Relaxed structures from a DFT study of an adlayer of CH3C on Co(0001)

They can include metastable forms and reference structures, such as a clean host or a free molecule. Learned potentials proposed many of the starting structures, and made any amorphous part.

A slab (C10Co64H15, net moment 95.8 μB), relaxed in rev-vdW-DF2 with the first 32 atoms held:
89
Lattice="9.913 0 0 -4.9565 8.5849 0 0 0 22.5" pbc="T T F"
Co 0 1.431 6
Co 2.478 1.431 6
Co 4.957 1.431 6
Co 7.435 1.431 6
Co -1.239 3.577 6
Co 1.239 3.577 6
Co 3.717 3.577 6
Co 6.196 3.577 6
Co -2.478 5.723 6
Co 0 5.723 6
Co 2.478 5.723 6
Co 4.957 5.723 6
Co -3.717 7.87 6
Co -1.239 7.87 6
Co 1.239 7.87 6
Co 3.717 7.87 6
Co 1.239 0.715 8.001
Co 3.717 0.715 8.001
Co 6.196 0.715 8.001
Co 8.674 0.715 8.001
Co 0 2.862 8.001
Co 2.478 2.862 8.001
Co 4.957 2.862 8.001
Co 7.435 2.862 8.001
Co -1.239 5.008 8.001
Co 1.239 5.008 8.001
Co 3.717 5.008 8.001
Co 6.196 5.008 8.001
Co -2.478 7.154 8.001
Co 0 7.154 8.001
Co 2.478 7.154 8.001
Co 4.957 7.154 8.001
Co 0 1.425 10.018
Co 2.475 1.424 9.996
Co 4.955 1.419 10.009
Co 7.446 1.426 10.021
Co -1.241 3.58 10.003
Co 1.235 3.582 10.043
Co 3.723 3.58 10.032
Co 6.193 3.586 10.008
Co 0.003 5.714 10.025
Co 2.474 5.719 10.047
Co 4.954 5.723 10.013
Co -3.704 7.856 10.007
Co 1.238 7.865 10.009
Co 3.713 7.868 10.016
Co -2.481 5.718 10.062
Co -1.224 7.859 10.052
Co 1.24 0.707 11.943
Co 3.685 0.748 11.95
Co 8.697 0.706 11.943
Co 4.983 2.824 11.944
Co 6.192 0.755 11.997
Co 0.006 2.828 12.016
Co 2.479 2.844 12.012
Co 7.395 2.86 11.993
Co 6.166 4.997 12.042
Co -2.44 7.165 12.044
Co 2.497 7.177 12.01
Co 4.957 7.193 11.993
Co -1.231 5.024 12.126
Co 1.29 4.979 12.055
Co 3.693 4.999 12.127
Co 0.006 7.135 12.13
C -1.272 3.522 13.218
C 4.93 5.801 13.237
C 1.279 7.938 13.223
C 2.497 4.195 13.29
C -1.241 6.446 13.327
C -1.313 3.265 14.692
C 5.025 5.973 14.718
C 1.517 8.085 14.692
C 2.368 4.021 14.764
C -1.362 6.547 14.807
H 7.422 0.028 14.885
H -1.121 2.201 14.912
H 1.617 3.252 15.005
H 5.719 6.786 14.98
H 7.609 3.519 15.108
H 4.041 6.229 15.142
H -1.517 7.593 15.122
H 5.662 0.078 15.169
H 3.327 3.7 15.205
H -0.56 3.865 15.228
H 5.372 5.046 15.211
H -2.202 5.947 15.186
H 1.569 7.103 15.195
H 2.067 4.96 15.264
H -0.447 6.179 15.303

A slab (C10Co64H15, net moment 96.2 μB), relaxed in rev-vdW-DF2 with the first 32 atoms held:
89
Lattice="9.913 0 0 -4.9565 8.5849 0 0 0 22.5" pbc="T T F"
Co 0 1.431 6
Co 2.478 1.431 6
Co 4.957 1.431 6
Co 7.435 1.431 6
Co -1.239 3.577 6
Co 1.239 3.577 6
Co 3.717 3.577 6
Co 6.196 3.577 6
Co -2.478 5.723 6
Co 0 5.723 6
Co 2.478 5.723 6
Co 4.957 5.723 6
Co -3.717 7.87 6
Co -1.239 7.87 6
Co 1.239 7.87 6
Co 3.717 7.87 6
Co 1.239 0.715 8.001
Co 3.717 0.715 8.001
Co 6.196 0.715 8.001
Co 8.674 0.715 8.001
Co 0 2.862 8.001
Co 2.478 2.862 8.001
Co 4.957 2.862 8.001
Co 7.435 2.862 8.001
Co -1.239 5.008 8.001
Co 1.239 5.008 8.001
Co 3.717 5.008 8.001
Co 6.196 5.008 8.001
Co -2.478 7.154 8.001
Co 0 7.154 8.001
Co 2.478 7.154 8.001
Co 4.957 7.154 8.001
Co -0.002 1.433 10.021
Co 2.482 1.436 10.023
Co 4.95 1.428 10.023
Co 7.445 1.431 10.023
Co -1.237 3.582 10.002
Co 1.241 3.589 10.01
Co 3.721 3.581 10.003
Co 6.199 3.584 10.005
Co -2.467 5.723 10.036
Co -0.001 5.73 10.041
Co 2.484 5.731 10.041
Co 4.948 5.721 10.038
Co -3.715 7.869 9.977
Co 1.241 7.866 9.996
Co -1.225 7.867 10.053
Co 3.706 7.867 10.053
Co 1.24 0.702 11.942
Co 1.243 4.986 11.934
Co 6.199 5.014 11.939
Co 3.698 0.725 11.954
Co 6.196 0.749 11.994
Co 8.697 0.724 11.953
Co 0.035 2.848 11.998
Co 2.451 2.85 12.002
Co 4.994 2.848 12.003
Co 7.406 2.851 12.005
Co -2.477 7.155 12.016
Co 4.963 7.153 12.017
Co -1.233 5.027 12.139
Co 3.719 5.024 12.14
Co -0.019 7.141 12.153
Co 2.505 7.143 12.152
C -1.232 3.509 13.221
C 3.723 3.507 13.223
C -1.319 6.468 13.325
C 3.8 6.466 13.327
C 1.243 7.954 13.274
C -1.199 3.274 14.698
C 3.698 3.271 14.7
C 1.241 8.255 14.737
C -1.563 6.564 14.793
C 4.046 6.562 14.794
H -1.09 2.2 14.924
H 3.587 2.197 14.926
H 5.308 0.255 15.022
H 7.087 0.256 15.022
H -2.477 6.015 15.073
H 4.96 6.011 15.075
H -1.694 7.612 15.108
H 4.179 7.611 15.108
H 4.629 3.623 15.177
H 7.786 3.629 15.18
H -0.348 3.802 15.163
H 2.851 3.801 15.171
H 1.242 7.328 15.338
H -0.725 6.137 15.372
H 3.208 6.137 15.374

A slab (C10Co64H15, net moment 96 μB), relaxed in rev-vdW-DF2 with the first 32 atoms held:
89
Lattice="9.913 0 0 -4.9565 8.5849 0 0 0 22.5" pbc="T T F"
Co 0 1.431 6
Co 2.478 1.431 6
Co 4.957 1.431 6
Co 7.435 1.431 6
Co -1.239 3.577 6
Co 1.239 3.577 6
Co 3.717 3.577 6
Co 6.196 3.577 6
Co -2.478 5.723 6
Co 0 5.723 6
Co 2.478 5.723 6
Co 4.957 5.723 6
Co -3.717 7.87 6
Co -1.239 7.87 6
Co 1.239 7.87 6
Co 3.717 7.87 6
Co 1.239 0.715 8.001
Co 3.717 0.715 8.001
Co 6.196 0.715 8.001
Co 8.674 0.715 8.001
Co 0 2.862 8.001
Co 2.478 2.862 8.001
Co 4.957 2.862 8.001
Co 7.435 2.862 8.001
Co -1.239 5.008 8.001
Co 1.239 5.008 8.001
Co 3.717 5.008 8.001
Co 6.196 5.008 8.001
Co -2.478 7.154 8.001
Co 0 7.154 8.001
Co 2.478 7.154 8.001
Co 4.957 7.154 8.001
Co 0.01 1.429 10.009
Co 2.479 1.424 10.007
Co 4.958 1.436 10.022
Co 7.434 1.425 9.995
Co -1.243 3.585 10.043
Co 1.24 3.571 10.042
Co 3.715 3.567 10.019
Co 6.199 3.582 10.02
Co -2.48 5.721 10.011
Co 0.003 5.718 10.037
Co 2.477 5.713 10.004
Co 4.955 5.745 10.018
Co -1.241 7.857 10.007
Co 1.239 7.864 10.015
Co 3.72 7.859 10.05
Co -3.718 7.869 10.065
Co 6.211 0.701 11.947
Co 7.416 2.815 11.947
Co 0.005 7.198 11.945
Co 3.755 0.677 11.987
Co 8.675 0.725 12
Co 2.511 2.847 12.029
Co -0.032 2.889 12.028
Co 4.977 2.872 11.952
Co 3.754 4.983 11.99
Co 6.153 5 11.999
Co -2.449 7.144 12.022
Co 2.46 7.154 12.026
Co 1.24 0.714 12.13
Co -1.23 4.995 12.123
Co 1.226 4.976 12.126
Co 4.96 7.2 12.072
C 2.569 1.392 13.232
C -2.542 5.7 13.229
C 2.535 5.691 13.223
C -0.051 0.091 13.292
C -0.012 4.269 13.32
C 2.838 1.418 14.702
C 2.738 5.739 14.702
C -2.755 5.795 14.704
C 9.658 0.16 14.767
C -0.041 4.053 14.791
H 3.786 1.936 14.92
H 6.18 6.247 14.932
H 3.722 6.161 14.956
H 3.692 8.408 15.049
H 2.914 0.391 15.101
H -0.146 1.199 15.118
H -0.927 3.467 15.089
H 0.855 3.514 15.138
H 2.696 4.725 15.134
H -2.742 4.796 15.17
H -1.972 6.407 15.187
H 1.963 6.353 15.196
H 2.033 1.928 15.26
H -0.075 5.013 15.334
H -4.474 8.135 15.319

A slab (C12Co64H18, net moment 94.1 μB), relaxed in rev-vdW-DF2 with the first 32 atoms held:
94
Lattice="9.913 0 0 -4.9565 8.5849 0 0 0 22.5" pbc="T T F"
Co 0 1.431 6
Co 2.478 1.431 6
Co 4.957 1.431 6
Co 7.435 1.431 6
Co -1.239 3.577 6
Co 1.239 3.577 6
Co 3.717 3.577 6
Co 6.196 3.577 6
Co -2.478 5.723 6
Co 0 5.723 6
Co 2.478 5.723 6
Co 4.957 5.723 6
Co -3.717 7.87 6
Co -1.239 7.87 6
Co 1.239 7.87 6
Co 3.717 7.87 6
Co 1.239 0.715 8.001
Co 3.717 0.715 8.001
Co 6.196 0.715 8.001
Co 8.674 0.715 8.001
Co 0 2.862 8.001
Co 2.478 2.862 8.001
Co 4.957 2.862 8.001
Co 7.435 2.862 8.001
Co -1.239 5.008 8.001
Co 1.239 5.008 8.001
Co 3.717 5.008 8.001
Co 6.196 5.008 8.001
Co -2.478 7.154 8.001
Co 0 7.154 8.001
Co 2.478 7.154 8.001
Co 4.957 7.154 8.001
Co 0.003 1.428 10.012
Co 2.477 1.423 10.001
Co 4.96 1.44 10.012
Co 7.443 1.424 10.002
Co -1.236 3.573 10.04
Co 1.242 3.572 10.041
Co 3.716 3.572 10.013
Co 6.203 3.573 10.014
Co -2.476 5.717 10.006
Co 0.002 5.715 10.028
Co 2.482 5.716 10.004
Co 4.961 5.751 10.01
Co -1.243 7.857 10.001
Co 1.25 7.857 10.001
Co -3.713 7.871 10.068
Co 3.719 7.869 10.064
Co 4.96 2.881 11.931
Co 0.005 7.194 11.927
Co 3.755 0.673 11.975
Co 6.167 0.672 11.974
Co 0.004 2.906 12.02
Co 2.515 2.852 12.014
Co 7.407 2.854 12.013
Co 3.763 4.987 11.982
Co 6.159 4.987 11.984
Co -2.448 7.134 12.027
Co 2.458 7.132 12.027
Co 1.242 0.722 12.126
Co 8.677 0.717 12.123
Co -1.229 4.983 12.119
Co 1.237 4.983 12.117
Co 4.963 7.205 12.064
C 2.586 1.407 13.22
C 7.336 1.41 13.217
C -2.546 5.676 13.226
C 2.554 5.673 13.224
C 0.005 0.056 13.332
C 0.004 4.281 13.315
C 2.89 1.484 14.683
C 7.029 1.491 14.68
C -2.761 5.719 14.703
C 2.77 5.718 14.701
C 0.003 0.028 14.82
C 0.006 4.083 14.788
H 3.767 2.127 14.866
H 6.168 2.155 14.862
H 3.778 6.086 14.942
H 6.145 6.088 14.946
H 3.12 0.483 15.09
H 6.774 0.495 15.084
H -0.884 3.524 15.118
H 0.896 3.525 15.118
H -2.671 4.712 15.143
H 2.68 4.711 15.142
H 0.009 1.058 15.218
H -2.022 6.373 15.203
H 2.033 6.373 15.201
H -4.064 8.106 15.225
H 4.064 8.116 15.222
H 2.045 1.89 15.265
H 7.883 1.875 15.264
H 0.006 5.05 15.32

A slab (C12Co64H18, net moment 94.3 μB), relaxed in rev-vdW-DF2 with the first 32 atoms held:
94
Lattice="9.913 0 0 -4.9565 8.5849 0 0 0 22.5" pbc="T T F"
Co 0 1.431 6
Co 2.478 1.431 6
Co 4.957 1.431 6
Co 7.435 1.431 6
Co -1.239 3.577 6
Co 1.239 3.577 6
Co 3.717 3.577 6
Co 6.196 3.577 6
Co -2.478 5.723 6
Co 0 5.723 6
Co 2.478 5.723 6
Co 4.957 5.723 6
Co -3.717 7.87 6
Co -1.239 7.87 6
Co 1.239 7.87 6
Co 3.717 7.87 6
Co 1.239 0.715 8.001
Co 3.717 0.715 8.001
Co 6.196 0.715 8.001
Co 8.674 0.715 8.001
Co 0 2.862 8.001
Co 2.478 2.862 8.001
Co 4.957 2.862 8.001
Co 7.435 2.862 8.001
Co -1.239 5.008 8.001
Co 1.239 5.008 8.001
Co 3.717 5.008 8.001
Co 6.196 5.008 8.001
Co -2.478 7.154 8.001
Co 0 7.154 8.001
Co 2.478 7.154 8.001
Co 4.957 7.154 8.001
Co -0.002 1.421 10.04
Co 2.474 1.425 9.994
Co 4.957 1.44 10.012
Co 7.445 1.434 9.993
Co -1.245 3.577 10.041
Co 1.231 3.569 9.997
Co 3.725 3.57 10.015
Co -2.48 5.713 10.04
Co -0.004 5.718 9.994
Co 2.479 5.733 10.012
Co 4.967 5.726 9.992
Co -3.723 7.87 10.041
Co -1.247 7.862 9.997
Co 1.247 7.863 10.015
Co 6.205 3.581 10.065
Co 3.727 7.873 10.065
Co 4.938 2.848 11.94
Co 0.023 2.869 11.931
Co 2.459 7.14 11.94
Co -2.456 7.161 11.931
Co 3.753 0.688 11.979
Co 6.162 0.696 11.97
Co 2.475 2.892 11.985
Co 1.275 4.98 11.979
Co 3.683 4.989 11.97
Co -0.003 7.185 11.985
Co 1.237 0.707 12.133
Co 8.693 0.701 12.145
Co 7.438 2.878 12.146
Co -1.241 5 12.133
Co 6.214 4.994 12.145
Co 4.96 7.17 12.146
C 2.573 1.472 13.206
C 0.095 5.764 13.206
C 7.342 1.372 13.26
C 4.863 5.665 13.26
C 0.016 0.007 13.372
C -2.463 4.299 13.372
C 7.005 1.177 14.706
C 2.84 1.613 14.672
C 4.527 5.471 14.706
C 0.364 5.905 14.672
H 3.784 2.158 14.844
H 1.308 6.447 14.843
C 0.067 0.034 14.857
H 6.921 0.105 14.949
C -2.412 4.326 14.858
H 4.441 4.399 14.949
H 6.037 1.644 14.952
H 3.559 5.939 14.952
H 2.933 0.628 15.163
H 0.085 1.072 15.232
H 2.036 2.176 15.178
H -1.506 3.82 15.231
H 0.455 4.92 15.163
H -2.393 5.364 15.232
H -0.439 6.469 15.179
H -3.983 8.113 15.231
H 6.631 3.826 15.307
H 4.153 8.118 15.307
H 7.768 1.615 15.371
H 5.29 5.907 15.371

A slab (C12Co64H18, net moment 94.3 μB), relaxed in rev-vdW-DF2 with the first 32 atoms held:
94
Lattice="9.913 0 0 -4.9565 8.5849 0 0 0 22.5" pbc="T T F"
Co 0 1.431 6
Co 2.478 1.431 6
Co 4.957 1.431 6
Co 7.435 1.431 6
Co -1.239 3.577 6
Co 1.239 3.577 6
Co 3.717 3.577 6
Co 6.196 3.577 6
Co -2.478 5.723 6
Co 0 5.723 6
Co 2.478 5.723 6
Co 4.957 5.723 6
Co -3.717 7.87 6
Co -1.239 7.87 6
Co 1.239 7.87 6
Co 3.717 7.87 6
Co 1.239 0.715 8.001
Co 3.717 0.715 8.001
Co 6.196 0.715 8.001
Co 8.674 0.715 8.001
Co 0 2.862 8.001
Co 2.478 2.862 8.001
Co 4.957 2.862 8.001
Co 7.435 2.862 8.001
Co -1.239 5.008 8.001
Co 1.239 5.008 8.001
Co 3.717 5.008 8.001
Co 6.196 5.008 8.001
Co -2.478 7.154 8.001
Co 0 7.154 8.001
Co 2.478 7.154 8.001
Co 4.957 7.154 8.001
Co -0.002 1.422 10.04
Co 2.473 1.426 9.994
Co 4.957 1.441 10.012
Co 7.445 1.435 9.992
Co -1.245 3.578 10.041
Co 1.231 3.57 9.997
Co 3.725 3.571 10.014
Co -2.48 5.714 10.04
Co -0.005 5.718 9.994
Co 2.479 5.734 10.011
Co 4.966 5.727 9.992
Co -3.723 7.87 10.041
Co -1.247 7.863 9.997
Co 1.247 7.864 10.014
Co 6.205 3.582 10.064
Co 3.726 7.874 10.064
Co 4.937 2.849 11.94
Co 0.022 2.87 11.931
Co 2.459 7.142 11.94
Co -2.456 7.163 11.931
Co 3.752 0.689 11.98
Co 6.162 0.698 11.97
Co 2.474 2.893 11.985
Co 1.274 4.982 11.979
Co 3.683 4.989 11.969
Co -0.004 7.188 11.983
Co 1.236 0.708 12.133
Co 8.691 0.703 12.145
Co 7.438 2.881 12.145
Co -1.24 5.002 12.132
Co 6.214 4.995 12.145
Co 4.959 7.171 12.146
C 2.57 1.473 13.206
C 0.095 5.769 13.205
C 7.341 1.377 13.26
C 4.862 5.665 13.26
C 0.014 0.008 13.371
C -2.461 4.304 13.371
C 7.005 1.189 14.706
C 2.835 1.615 14.673
C 4.525 5.468 14.704
C 0.363 5.918 14.671
H 3.781 2.153 14.847
H 1.298 6.478 14.839
C 0.062 0.032 14.857
C -2.408 4.335 14.856
H 4.443 4.395 14.946
H 3.555 5.932 14.95
H 6.912 0.118 14.953
H 6.04 1.664 14.952
H 2.92 0.63 15.165
H 0.083 1.069 15.233
H 2.033 2.183 15.176
H -1.499 3.834 15.23
H 0.471 4.936 15.164
H -2.392 5.374 15.227
H -0.449 6.47 15.177
H -3.99 8.108 15.232
H 6.637 3.833 15.309
H 4.146 8.118 15.303
H 7.771 1.622 15.369
H 5.286 5.906 15.371

A slab (C12Co64H18, net moment 93.9 μB), relaxed in rev-vdW-DF2 with the first 32 atoms held:
94
Lattice="9.913 0 0 -4.9565 8.5849 0 0 0 22.5" pbc="T T F"
Co 0 1.431 6
Co 2.478 1.431 6
Co 4.957 1.431 6
Co 7.435 1.431 6
Co -1.239 3.577 6
Co 1.239 3.577 6
Co 3.717 3.577 6
Co 6.196 3.577 6
Co -2.478 5.723 6
Co 0 5.723 6
Co 2.478 5.723 6
Co 4.957 5.723 6
Co -3.717 7.87 6
Co -1.239 7.87 6
Co 1.239 7.87 6
Co 3.717 7.87 6
Co 1.239 0.715 8.001
Co 3.717 0.715 8.001
Co 6.196 0.715 8.001
Co 8.674 0.715 8.001
Co 0 2.862 8.001
Co 2.478 2.862 8.001
Co 4.957 2.862 8.001
Co 7.435 2.862 8.001
Co -1.239 5.008 8.001
Co 1.239 5.008 8.001
Co 3.717 5.008 8.001
Co 6.196 5.008 8.001
Co -2.478 7.154 8.001
Co 0 7.154 8.001
Co 2.478 7.154 8.001
Co 4.957 7.154 8.001
Co -0.001 1.427 10.006
Co 2.475 1.424 9.979
Co 4.966 1.42 10.02
Co 7.435 1.435 10.043
Co -1.247 3.578 9.991
Co 1.232 3.585 10.041
Co 3.723 3.582 9.997
Co 6.194 3.581 10.03
Co -2.48 5.718 10.048
Co 0.007 5.71 10.045
Co 2.471 5.714 10.048
Co 4.954 5.722 10.007
Co -3.703 7.859 9.994
Co -1.222 7.853 10.033
Co 1.236 7.866 9.991
Co 3.71 7.871 10
Co 1.248 0.712 11.927
Co 3.668 0.735 11.926
Co 8.724 0.695 11.935
Co 0.007 2.83 11.997
Co 2.491 2.839 11.98
Co 4.966 2.816 12.002
Co 6.174 5.029 12.047
Co -2.442 7.168 12.022
Co 2.503 7.172 11.982
Co 4.961 7.205 11.969
Co 6.199 0.73 12.11
Co 7.41 2.865 12.124
Co -1.234 5.022 12.126
Co 1.305 4.965 12.08
Co 3.711 5 12.114
Co 0.007 7.13 12.124
C 4.92 5.842 13.225
C 6.152 2.159 13.302
C -1.196 3.543 13.262
C 2.557 4.157 13.282
C -1.256 6.455 13.314
C 1.305 7.852 13.254
C -0.993 3.387 14.732
C 5.008 6.086 14.697
C 1.604 7.731 14.712
C 5.89 2.257 14.765
C 2.503 3.912 14.754
C -1.42 6.591 14.789
H 5.606 6.987 14.91
H 4.941 1.759 15.028
H -0.854 2.325 15.002
H 1.915 3.007 14.979
H 1.696 6.675 15.011
H 2.553 8.236 14.961
H 5.816 3.309 15.085
H -0.108 3.941 15.078
H 4.006 6.238 15.128
H -1.555 7.649 15.074
H 3.514 3.765 15.163
H 5.472 5.239 15.234
H -2.295 6.031 15.151
H -1.859 3.768 15.298
H 2.046 4.755 15.305
H -0.539 6.206 15.328
H 0.809 8.18 15.329
H 6.692 1.791 15.358

A slab (C14Co64H21, net moment 91.8 μB), relaxed in rev-vdW-DF2 with the first 32 atoms held:
99
Lattice="9.913 0 0 -4.9565 8.5849 0 0 0 22.5" pbc="T T F"
Co 0 1.431 6
Co 2.478 1.431 6
Co 4.957 1.431 6
Co 7.435 1.431 6
Co -1.239 3.577 6
Co 1.239 3.577 6
Co 3.717 3.577 6
Co 6.196 3.577 6
Co -2.478 5.723 6
Co 0 5.723 6
Co 2.478 5.723 6
Co 4.957 5.723 6
Co -3.717 7.87 6
Co -1.239 7.87 6
Co 1.239 7.87 6
Co 3.717 7.87 6
Co 1.239 0.715 8.001
Co 3.717 0.715 8.001
Co 6.196 0.715 8.001
Co 8.674 0.715 8.001
Co 0 2.862 8.001
Co 2.478 2.862 8.001
Co 4.957 2.862 8.001
Co 7.435 2.862 8.001
Co -1.239 5.008 8.001
Co 1.239 5.008 8.001
Co 3.717 5.008 8.001
Co 6.196 5.008 8.001
Co -2.478 7.154 8.001
Co 0 7.154 8.001
Co 2.478 7.154 8.001
Co 4.957 7.154 8.001
Co -0.003 1.438 9.989
Co 2.481 1.433 9.997
Co 4.951 1.427 10.016
Co 7.431 1.433 10.031
Co -1.243 3.582 9.988
Co 1.24 3.583 10.048
Co 3.714 3.579 9.992
Co 6.196 3.583 10.016
Co -2.472 5.718 10.048
Co 0.013 5.716 10.037
Co 2.474 5.72 10.048
Co 4.956 5.72 9.997
Co -3.689 7.853 9.989
Co -1.232 7.867 10.049
Co 1.233 7.87 9.988
Co 3.709 7.869 9.989
Co 1.193 0.69 11.945
Co 8.715 0.691 11.915
Co 4.956 7.206 11.944
Co 3.687 0.722 12.032
Co -0.014 2.832 11.989
Co 4.987 2.844 11.969
Co 6.175 5.03 12.031
Co -2.435 7.129 12.037
Co 2.497 7.181 11.988
Co 6.181 0.74 12.095
Co 2.481 2.86 12.104
Co 7.405 2.862 12.095
Co -1.227 5.006 12.117
Co 1.307 4.969 12.07
Co 3.721 5.007 12.104
Co 0.007 7.145 12.117
C 2.354 1.373 13.212
C 4.947 5.858 13.212
C 6.143 2.176 13.281
C -1.217 3.523 13.253
C 2.552 4.252 13.326
C -1.21 6.422 13.318
C 1.297 7.877 13.253
C 2.167 1.122 14.674
C 5.883 2.325 14.738
C -1.04 3.317 14.718
C 5.074 6.144 14.673
C 1.566 7.824 14.718
C 2.558 4.251 14.813
C -1.282 6.464 14.804
H 1.94 0.062 14.86
H 5.909 6.833 14.863
H 4.931 1.846 15.017
H -0.98 2.24 14.957
H 5.819 3.389 15.018
H 2.525 8.316 14.957
H 1.319 1.706 15.064
H -0.123 3.8 15.086
H 4.163 6.632 15.056
H 1.612 6.788 15.083
H 3.443 3.713 15.192
H 1.675 3.752 15.235
H 2.597 5.266 15.231
H -2.175 5.945 15.184
H -1.3 7.497 15.183
H 3.056 1.388 15.274
H -1.877 3.743 15.293
H 5.241 5.234 15.277
H -0.405 5.969 15.252
H 0.776 8.331 15.295
H 6.674 1.87 15.353

A slab (C14Co64H21, net moment 92.6 μB), relaxed in rev-vdW-DF2 with the first 32 atoms held:
99
Lattice="9.913 0 0 -4.9565 8.5849 0 0 0 22.5" pbc="T T F"
Co 0 1.431 6
Co 2.478 1.431 6
Co 4.957 1.431 6
Co 7.435 1.431 6
Co -1.239 3.577 6
Co 1.239 3.577 6
Co 3.717 3.577 6
Co 6.196 3.577 6
Co -2.478 5.723 6
Co 0 5.723 6
Co 2.478 5.723 6
Co 4.957 5.723 6
Co -3.717 7.87 6
Co -1.239 7.87 6
Co 1.239 7.87 6
Co 3.717 7.87 6
Co 1.239 0.715 8.001
Co 3.717 0.715 8.001
Co 6.196 0.715 8.001
Co 8.674 0.715 8.001
Co 0 2.862 8.001
Co 2.478 2.862 8.001
Co 4.957 2.862 8.001
Co 7.435 2.862 8.001
Co -1.239 5.008 8.001
Co 1.239 5.008 8.001
Co 3.717 5.008 8.001
Co 6.196 5.008 8.001
Co -2.478 7.154 8.001
Co 0 7.154 8.001
Co 2.478 7.154 8.001
Co 4.957 7.154 8.001
Co 0.002 1.42 10.016
Co 2.472 1.435 9.972
Co 4.96 1.448 9.981
Co 7.447 1.435 9.975
Co -1.244 3.58 10.018
Co 1.249 3.581 10.015
Co 0.003 5.711 9.975
Co 2.485 5.713 10.048
Co 4.959 5.722 9.999
Co -1.252 7.858 9.981
Co 1.255 7.861 9.985
Co 3.73 7.869 10.048
Co 3.713 3.585 10.052
Co 6.204 3.585 10.051
Co -2.481 5.712 10.051
Co -3.726 7.869 10.052
Co 3.762 0.689 11.921
Co 6.163 0.696 11.928
Co 4.961 2.838 11.928
Co 0.005 2.859 11.897
Co -2.456 7.162 11.928
Co 0.001 7.192 11.928
Co 2.463 7.163 11.927
Co 1.24 0.709 12.114
Co 8.685 0.708 12.112
Co 2.484 2.864 12.114
Co 7.439 2.866 12.115
Co -1.241 5.002 12.115
Co 1.251 5.002 12.112
Co 3.694 4.991 12.154
Co 6.226 4.99 12.152
Co 4.959 7.183 12.154
C 2.612 1.353 13.226
C 7.322 1.359 13.231
C 0.006 5.857 13.231
C 4.964 5.719 13.334
C 0.004 0.057 13.356
C -2.429 4.264 13.358
C 2.431 4.26 13.356
C 2.981 1.14 14.661
C 6.961 1.147 14.667
C 0.01 6.276 14.667
C 0.012 0.203 14.837
C -2.3 4.19 14.838
C 2.308 4.18 14.836
C 4.959 5.722 14.82
H 3.071 0.065 14.885
H 6.874 0.071 14.893
H 3.957 1.601 14.885
H 5.986 1.607 14.898
H -0.876 6.89 14.899
H 0.898 6.89 14.892
H 0.016 1.273 15.112
H 1.383 3.643 15.111
H -1.374 3.655 15.112
H 4.957 4.698 15.224
H 4.07 6.235 15.218
H 5.844 6.235 15.224
H 3.152 3.643 15.292
H 6.771 3.654 15.298
H -2.257 5.187 15.298
H 2.266 5.175 15.302
H -4.057 8.325 15.291
H 4.086 8.328 15.302
H 2.244 1.565 15.359
H 7.702 1.574 15.36
H 0.012 5.421 15.36

A slab (C14Co64H21, net moment 91.6 μB), relaxed in rev-vdW-DF2 with the first 32 atoms held:
99
Lattice="9.913 0 0 -4.9565 8.5849 0 0 0 22.5" pbc="T T F"
Co 0 1.431 6
Co 2.478 1.431 6
Co 4.957 1.431 6
Co 7.435 1.431 6
Co -1.239 3.577 6
Co 1.239 3.577 6
Co 3.717 3.577 6
Co 6.196 3.577 6
Co -2.478 5.723 6
Co 0 5.723 6
Co 2.478 5.723 6
Co 4.957 5.723 6
Co -3.717 7.87 6
Co -1.239 7.87 6
Co 1.239 7.87 6
Co 3.717 7.87 6
Co 1.239 0.715 8.001
Co 3.717 0.715 8.001
Co 6.196 0.715 8.001
Co 8.674 0.715 8.001
Co 0 2.862 8.001
Co 2.478 2.862 8.001
Co 4.957 2.862 8.001
Co 7.435 2.862 8.001
Co -1.239 5.008 8.001
Co 1.239 5.008 8.001
Co 3.717 5.008 8.001
Co 6.196 5.008 8.001
Co -2.478 7.154 8.001
Co 0 7.154 8.001
Co 2.478 7.154 8.001
Co 4.957 7.154 8.001
Co -0.004 1.424 10.043
Co 2.478 1.425 10.008
Co 4.951 1.435 9.981
Co 7.461 1.42 9.987
Co -1.23 3.584 9.999
Co 1.247 3.573 9.98
Co 3.722 3.571 10.037
Co 6.213 3.579 10.025
Co -2.46 5.711 10.009
Co 0.016 5.735 10.036
Co 2.485 5.729 10
Co 4.949 5.717 9.996
Co -3.712 7.873 10.008
Co -1.236 7.875 10.042
Co 1.238 7.86 10.005
Co 3.695 7.854 10.07
Co 6.199 0.782 11.94
Co 8.695 0.688 12.046
Co 3.738 0.757 12.012
Co 7.445 2.823 11.997
Co 0.024 2.885 11.978
Co 2.444 2.857 11.992
Co 5.004 2.876 12.014
Co 1.272 4.952 11.972
Co 6.157 5.045 11.996
Co -2.466 7.093 12.005
Co 5.011 7.169 11.995
Co 1.221 0.695 12.105
Co -1.224 5.028 12.11
Co 3.759 4.996 12.099
Co -0.039 7.194 12.141
Co 2.411 7.138 12.172
C 2.48 1.447 13.223
C -1.224 3.535 13.208
C 5.016 4.266 13.262
C 2.48 5.608 13.26
C -1.274 6.447 13.313
C 1.181 8.075 13.264
C 4.951 8.52 13.274
C 2.585 1.579 14.704
C -1.14 3.289 14.679
C 5.23 4.231 14.736
C 2.217 5.376 14.708
C 4.857 8.303 14.746
C 1.172 8.483 14.705
C -1.488 6.54 14.783
H 5.255 0.536 14.919
H 7.028 0.489 14.945
H 8.503 2.249 14.923
H 3.564 1.985 15.005
H 6.097 3.605 14.995
H 2.377 4.319 14.969
H 1.176 5.624 14.966
H 3.919 7.792 15.009
H 1.8 2.248 15.099
H -0.117 3.472 15.056
H 5.396 5.246 15.141
H -2.469 6.125 15.07
H -1.443 7.583 15.129
H -4.221 7.677 15.105
H 2.455 0.608 15.207
H -1.816 3.95 15.244
H -0.062 0.667 15.308
H 4.358 3.817 15.268
H -0.72 5.981 15.347
H 2.878 5.983 15.353
H 1.137 7.628 15.398
